Relaxed surfaces of Bi2Cd7Mg16Te23 (P1)

Miller indices refer to the conventional cell with roughly a = 9.2 Å, b = 13.7 Å, c = 12.9 Å, alpha = 90.0°, beta = 90.0°, gamma = 90.0°. A slab's termination, or an adsorbate's site, needn't be the most stable one. Unless it was free, the lattice is the bulk crystal's, which may come from another functional.

A (010) slab (2 Bi, 7 Cd, 16 Mg and 23 Te atoms), relaxed in r2SCAN with the first 16 atoms held:
48
Lattice="9.2248 0 0 -0.009 13.0456 0 0 0 26.1322" pbc="T T F"
Mg 2.308 3.25 11.916
Cd 6.906 3.275 11.936
Te 0.024 4.892 11.939
Te 4.574 4.891 11.886
Cd 2.297 9.792 11.901
Mg 6.909 9.796 11.879
Te 4.627 11.429 11.917
Te 9.187 11.421 11.87
Mg 0.011 0.005 14.124
Te 6.913 8.159 14.132
Mg 4.594 0.015 14.204
Te 2.286 1.589 14.168
Te 6.934 1.56 14.219
Mg 4.594 6.547 14.166
Mg 9.2 6.528 14.233
Te 2.279 8.145 14.206
Te 9.214 4.984 7.125
Te 4.599 11.501 7.117
Te 4.607 5.004 7.175
Te 9.213 11.523 7.196
Mg 2.301 3.721 7.856
Mg 6.908 3.717 7.862
Mg 2.296 10.235 7.864
Mg 6.904 10.233 7.859
Mg 4.61 6.464 9.53
Cd 9.211 6.457 9.522
Mg -0.007 13.025 9.523
Cd 4.595 12.993 9.502
Te 2.28 1.621 9.634
Te 6.935 1.604 9.62
Te 2.324 8.108 9.607
Te 6.882 8.128 9.634
Te 0.007 11.32 16.335
Te 4.581 11.371 16.428
Mg 7.064 3.201 16.516
Cd 2.376 3.359 16.475
Bi 4.767 4.814 16.483
Te 0.001 4.967 16.555
Cd 6.858 9.619 16.569
Mg 2.343 9.676 16.56
Mg 4.584 0.404 18.183
Cd 4.58 6.947 18.27
Mg 9.205 7.105 18.316
Te 2.146 1.576 18.837
Te 7.044 1.551 18.848
Bi -0.003 12.647 18.935
Te 2.273 8.43 19.005
Te 6.913 8.411 19.07

A (010) slab (2 Bi, 7 Cd, 16 Mg and 23 Te atoms), relaxed in r2SCAN with the first 16 atoms held:
48
Lattice="9.2248 0 0 -0.009 13.0456 0 0 0 26.1368" pbc="T T F"
Cd 2.436 3.459 11.736
Te 0.023 11.292 11.696
Mg 6.983 3.259 11.816
Bi 4.782 4.937 11.794
Te 9.215 4.924 11.887
Mg 2.364 9.704 11.879
Cd 6.84 9.692 11.874
Te 4.577 11.437 11.877
Cd 4.583 6.475 14.11
Te 2.401 1.737 14.187
Te 6.792 1.729 14.221
Mg 9.216 6.549 14.173
Te 2.262 8.203 14.227
Bi -0.004 12.978 14.24
Mg 4.579 12.996 14.198
Te 6.936 8.188 14.262
Te 9.193 11.537 7.027
Te 4.567 4.991 7.053
Te 4.618 11.562 7.131
Te 0.007 4.999 7.199
Mg 6.915 10.247 7.801
Cd 2.282 10.262 7.847
Mg 2.312 3.686 7.877
Cd 6.871 3.735 7.913
Mg 4.595 6.477 9.417
Mg -0.008 13.007 9.36
Mg 9.208 6.488 9.53
Te 6.907 8.118 9.526
Mg 4.588 13.01 9.489
Te 2.28 1.533 9.59
Te 6.931 1.514 9.637
Te 2.293 8.103 9.61
Te 9.217 4.844 16.415
Te 4.59 4.857 16.526
Te 4.602 11.365 16.462
Mg 2.302 3.263 16.619
Mg 6.895 3.292 16.634
Mg 2.344 9.679 16.607
Mg 6.871 9.697 16.618
Te 0 11.276 16.803
Cd 4.601 0.489 18.221
Cd 9.216 6.983 18.212
Mg 4.601 6.928 18.29
Mg 9.219 0.494 18.378
Te 2.293 1.809 18.984
Te 6.914 1.805 18.977
Te 2.323 8.263 18.987
Te 6.883 8.26 18.987

A (100) slab (4 Bi, 14 Cd, 32 Mg and 46 Te atoms), relaxed in r2SCAN with the first 48 atoms held:
96
Lattice="13.0456 0 0 -0.0011 13.8765 0 0 0 30.7016" pbc="T T F"
Te 4.888 1.14 11.837
Te 11.433 5.77 11.847
Cd 6.471 8.003 11.849
Mg 12.992 8.091 11.849
Te 11.426 1.17 11.895
Mg 6.544 3.419 11.857
Mg 0.012 3.458 11.853
Te 4.913 10.448 11.853
Te 11.408 10.396 11.874
Cd 0.023 12.73 11.864
Mg 6.484 12.741 11.873
Bi 4.933 5.687 12.048
Cd 9.687 5.768 14.109
Te 1.724 8.115 14.054
Mg 9.736 10.45 14.13
Mg 3.343 10.458 14.149
Te 8.14 12.741 14.14
Mg 9.791 1.133 14.175
Cd 3.27 1.19 14.167
Te 8.154 3.386 14.177
Te 1.555 3.473 14.193
Mg 3.254 5.709 14.247
Te 8.182 8.156 14.203
Te 1.657 12.695 14.197
Te 11.414 1.125 16.455
Te 4.886 1.194 16.511
Mg 13.044 3.379 16.495
Mg 6.522 3.487 16.464
Te 11.284 5.591 16.518
Te 4.917 5.782 16.481
Mg 6.542 8.067 16.482
Bi 12.97 8.134 16.491
Te 4.888 10.361 16.479
Te 11.276 10.661 16.498
Cd 6.499 12.723 16.477
Mg 0.064 12.801 16.486
Mg 3.242 1.172 18.794
Cd 9.784 1.156 18.788
Te 1.581 3.423 18.771
Te 8.137 3.461 18.769
Te 8.194 8.122 18.754
Mg 3.31 10.445 18.795
Te 1.665 12.714 18.765
Te 8.121 12.721 18.824
Cd 3.45 5.631 18.925
Mg 9.695 5.774 18.858
Te 1.728 8.082 18.888
Mg 9.718 10.438 18.852
Te 11.31 1.144 7.045
Te 4.758 5.757 6.996
Te 4.752 1.181 7.154
Te 11.386 5.875 7.227
Bi 0.216 8.117 7.152
Te 4.709 10.345 7.152
Te 11.378 10.358 7.212
Mg 12.629 3.415 7.823
Mg 6.053 3.497 7.843
Mg 12.649 12.777 7.833
Mg 6.009 8.028 7.85
Cd 6.005 12.699 7.88
Mg 3.287 1.174 9.52
Cd 9.857 1.154 9.493
Te 8.227 3.5 9.542
Te 8.195 8.115 9.512
Te 1.642 3.449 9.578
Cd 3.579 5.67 9.597
Mg 9.787 5.841 9.594
Mg 3.323 10.404 9.551
Mg 9.802 10.367 9.584
Te 1.702 12.706 9.561
Te 8.21 12.684 9.605
Te 1.69 8.04 9.655
Te 4.917 1.139 21.025
Te 11.488 1.167 21.042
Te 11.454 5.788 21.002
Te 11.452 10.408 21.01
Mg 0.029 3.487 21.148
Te 4.915 10.433 21.061
Mg 6.585 3.42 21.191
Cd 6.525 8.006 21.226
Mg 13.028 8.099 21.205
Cd 0.09 12.721 21.195
Mg 6.512 12.723 21.199
Bi 4.95 5.689 21.296
Mg 9.402 1.126 22.832
Cd 2.758 1.226 22.814
Cd 9.295 5.787 22.831
Mg 2.802 10.404 22.829
Mg 9.385 10.42 22.837
Mg 2.717 5.823 22.923
Te 8.101 3.398 23.538
Te 1.41 8.169 23.546
Te 8.073 12.717 23.485
Te 1.366 3.491 23.558
Te 8.114 8.156 23.606
Te 1.535 12.719 23.588

A (11-1) slab (4 Bi, 14 Cd, 32 Mg and 46 Te atoms), relaxed in r2SCAN with the first 32 atoms held:
96
Lattice="15.9724 0 0 -5.3212 15.7882 0 0 0 26.8956" pbc="T T F"
Te 5.332 4.959 11.53
Te 13.328 4.917 11.621
Te -1.342 12.744 11.62
Te 6.635 12.759 11.627
Mg 6.71 7.428 11.894
Mg 0.012 15.159 11.897
Mg 7.999 15.211 11.889
Mg -1.343 7.334 12.023
Te 9.317 6.86 12.735
Te 2.618 14.747 12.747
Te 10.654 14.721 12.72
Te 1.33 6.887 12.761
Cd 9.555 1.354 12.963
Cd 1.215 1.475 13.03
Cd 2.68 9.4 13.025
Cd 10.631 9.38 13.044
Te 3.91 0.821 13.862
Bi 12.116 0.898 13.926
Te -2.662 8.911 13.903
Te 5.362 8.91 13.852
Cd 13.257 3.434 14.107
Cd -1.326 11.414 14.136
Cd 6.66 11.45 14.144
Bi 5.271 3.531 14.201
Te 8.128 3.048 14.981
Te 0.041 3.123 15.001
Te 1.356 10.971 14.987
Te 9.333 10.985 15.007
Mg 9.366 5.597 15.239
Mg 2.664 13.447 15.22
Mg 10.642 13.47 15.237
Mg 1.267 5.595 15.254
Te -0.057 12.199 7.066
Te 7.957 12.451 7.053
Te -1.442 4.77 7.258
Bi -0.361 7.346 7.363
Cd 1.412 14.197 8.066
Cd 9.35 14.479 8.078
Te 10.599 6.544 8.216
Te 2.407 6.698 8.227
Te -3.845 14.431 8.229
Bi 5.485 5.12 8.255
Te 4.168 14.359 8.26
Cd 7.843 6.624 8.436
Mg 10.639 0.816 9.213
Mg 2.61 0.855 9.222
Mg 3.873 8.84 9.159
Mg 11.634 8.834 9.184
Te 5.353 0.631 9.439
Te 13.385 0.884 9.463
Mg -0.09 11.252 9.548
Mg 7.919 11.42 9.497
Mg 14.665 3.42 9.64
Te 6.579 8.973 9.61
Mg 6.666 3.053 9.729
Te -1.583 8.806 9.661
Te 9.318 2.857 10.523
Te 1.336 2.903 10.572
Te 2.538 10.787 10.582
Te 10.507 10.849 10.632
Mg 10.701 5.328 10.709
Mg 2.632 5.399 10.702
Mg -3.945 13.238 10.701
Mg 4.003 13.215 10.766
Te 11.97 5.143 16.184
Te -2.695 12.944 16.187
Te 5.294 12.992 16.186
Te 3.734 5.588 16.434
Mg 13.061 7.709 16.389
Mg 5.117 7.938 16.407
Mg -1.517 15.488 16.378
Mg 6.42 15.57 16.425
Te -0.123 7.437 16.935
Te 7.928 7.427 16.88
Te 1.312 15.259 16.9
Te 9.308 15.257 16.958
Mg 4.541 3.061 17.225
Mg 0.283 1.812 17.479
Mg 8.223 1.838 17.546
Mg 1.533 9.732 17.533
Mg 9.479 9.74 17.543
Mg 12.305 3.075 17.971
Mg -2.366 11.023 18.122
Mg 5.637 11.207 18.217
Te 2.791 1.235 18.371
Cd -0.66 5.325 18.442
Cd 7.196 5.364 18.376
Cd 0.667 13.239 18.478
Te 10.635 1.063 18.624
Te 11.919 8.986 18.557
Te 3.986 9.154 18.632
Cd 8.819 13.247 18.59
Te 6.463 3.051 19.351
Te 14.632 3.017 19.502
Te -0.032 10.965 19.602
Te 7.999 10.984 19.655

A (-111) slab (4 Bi, 14 Cd, 32 Mg and 46 Te atoms), relaxed in r2SCAN with the first 33 atoms held:
96
Lattice="15.9724 0 0 5.3238 15.7918 0 0 0 26.9535" pbc="T T F"
Mg 12.015 10.438 10.93
Te 8.005 2.999 11.636
Te 15.942 3.034 11.639
Te 6.656 10.899 11.648
Te 14.663 10.913 11.654
Mg 1.266 0.576 11.915
Mg 9.365 0.565 11.905
Mg 7.985 8.421 11.932
Mg 15.963 8.448 11.922
Te 11.986 1.017 12.73
Te 3.891 1.259 12.732
Te 10.597 8.92 12.821
Te 18.612 8.877 12.769
Cd 3.995 6.405 13.047
Cd 11.982 6.431 13.021
Cd 18.579 14.229 13.103
Bi 10.593 14.361 13.072
Te 6.677 6.877 13.881
Te 14.654 6.902 13.881
Te 5.364 14.81 13.851
Te 13.45 14.752 13.902
Cd 8.001 4.376 14.131
Cd 15.952 4.381 14.157
Cd 14.878 12.137 14.224
Cd 6.537 12.259 14.159
Te 2.659 4.846 15.019
Te 10.683 4.803 14.992
Bi 17.438 12.696 15.131
Mg 12.031 2.353 15.169
Te 9.233 12.601 15.161
Mg 3.979 2.41 15.318
Mg 10.655 10.163 15.307
Mg 18.643 10.184 15.259
Te 8.057 11.669 6.946
Te 1.148 3.344 7.123
Te 9.031 3.437 7.168
Cd 10.312 10.411 7.347
Te 15.044 10.73 7.446
Cd 2.53 1.282 8.106
Cd 10.609 1.53 8.126
Te 5.313 1.361 8.214
Te 13.371 1.394 8.247
Te 3.926 9.341 8.246
Cd 17.16 9.055 8.257
Bi 12.642 9.239 8.333
Mg 13.431 6.595 9.067
Mg 11.9 14.987 9.108
Mg 5.306 7.122 9.178
Mg 19.767 14.942 9.268
Te 8.022 7.311 9.421
Te 14.62 14.992 9.45
Mg 9.068 4.705 9.524
Mg 7.843 12.418 9.537
Te 6.549 14.926 9.549
Mg 17.391 4.371 9.557
Te 16.063 6.874 9.634
Mg 15.758 12.453 9.638
Te 10.598 12.881 10.428
Te 4.001 5.074 10.539
Te 18.453 12.869 10.534
Mg 5.417 2.653 10.64
Te 11.813 5.013 10.558
Mg 13.31 2.588 10.732
Mg 3.969 10.457 10.799
Te 6.63 2.755 16.091
Te 14.633 2.79 16.088
Te 5.328 10.657 16.245
Te 13.274 10.668 16.18
Mg 15.737 0.243 16.307
Mg 7.934 0.318 16.445
Mg 6.412 8.004 16.401
Mg 14.546 8.089 16.411
Te 2.585 0.558 16.912
Te 9.204 8.393 16.958
Te 17.291 8.481 17.046
Te 10.671 0.933 17.12
Mg 10.844 6.031 17.539
Mg 2.636 6.009 17.64
Mg 9.442 14.041 17.633
Mg 17.375 14.29 17.584
Cd 16.825 11.089 17.721
Mg 7.04 4.534 18.138
Mg 13.621 12.64 18.103
Mg 5.533 12.698 18.118
Mg 14.013 4.293 18.398
Cd 8.51 10.487 18.421
Cd 1.639 2.518 18.459
Te 5.266 6.575 18.478
Te 13.224 6.911 18.491
Te 11.952 14.733 18.455
Te 19.951 14.854 18.532
Bi 11.427 2.571 19.461
Te 9.425 4.698 19.507
Te 16.769 4.764 19.49
Te 7.872 12.752 19.618
Te 15.928 12.835 19.562
